Relaxed crystal structures

GaSCl (R3m), relaxed in r2SCAN+rVV10:
{"group": "R3m", "cell": {"a": 3.63, "c": 18.307}, "sites": [["Ga", "3a", 0, 0, 0], ["Cl", "3a", 0, 0, 0.116], ["S", "3a", 0, 0, 0.6128]]}

SiNF (R3m), relaxed in r2SCAN+rVV10:
{"group": "R3m", "cell": {"a": 2.894, "c": 14.031}, "sites": [["Si", "3a", 0, 0, 0], ["F", "3a", 0, 0, 0.114], ["N", "3a", 0, 0, 0.6353]]}

SiNH (R3m), relaxed in r2SCAN+rVV10:
{"group": "R3m", "cell": {"a": 2.884, "c": 13.854}, "sites": [["Si", "3a", 0, 0, 0], ["H", "3a", 0, 0, 0.1074], ["N", "3a", 0, 0, 0.63]]}

SiNH (Pca21), relaxed in r2SCAN+rVV10:
{"group": "Pca2_1", "cell": {"a": 5.581, "b": 4.86, "c": 4.894}, "sites": [["Si", "4a", 0.1049, 0.1294, 0], ["N", "4a", 0.1295, 0.0377, 0.3399], ["H", "4a", 0.0774, 0.4314, 0.9732]]}

CHP (R3m), relaxed in r2SCAN+rVV10:
{"group": "R3m", "cell": {"a": 2.903, "c": 13.745}, "sites": [["C", "3a", 0, 0, 0], ["H", "3a", 0, 0, 0.0797], ["P", "3a", 0, 0, 0.6088]]}

BHS (R3m), relaxed in r2SCAN+rVV10:
{"group": "R3m", "cell": {"a": 3.044, "c": 14.345}, "sites": [["B", "3a", 0, 0, 0], ["H", "3a", 0, 0, 0.0831], ["S", "3a", 0, 0, 0.6106]]}

CH2BPS (P3m1), relaxed in r2SCAN+rVV10:
{"group": "P3m1", "cell": {"a": 2.972, "c": 9.377}, "sites": [["C", "1a", 0, 0, 0], ["H", "1a", 0, 0, 0.1169], ["S", "1b", "1/3", "2/3", 0.3944], ["B", "1c", "2/3", "1/3", 0.4823], ["H", "1c", "2/3", "1/3", 0.6092], ["P", "1b", "1/3", "2/3", 0.9154]]}

BeCl2 (R3m), relaxed in r2SCAN+rVV10:
{"group": "R3m", "cell": {"a": 3.426, "c": 17.078}, "sites": [["Be", "3a", 0, 0, 0], ["Cl", "3a", 0, 0, 0.1069], ["Cl", "3a", 0, 0, 0.6119]]}

HfCl2 (R3m), relaxed in r2SCAN+rVV10:
{"group": "R3m", "cell": {"a": 3.321, "c": 19.5}, "sites": [["Hf", "3a", 0, 0, 0], ["Cl", "3a", 0, 0, 0.2451], ["Cl", "3a", 0, 0, 0.4216]]}

SiPCl (R3m), relaxed in r2SCAN+rVV10:
{"group": "R3m", "cell": {"a": 3.536, "c": 18.744}, "sites": [["Si", "3a", 0, 0, 0], ["Cl", "3a", 0, 0, 0.1091], ["P", "3a", 0, 0, 0.6151]]}
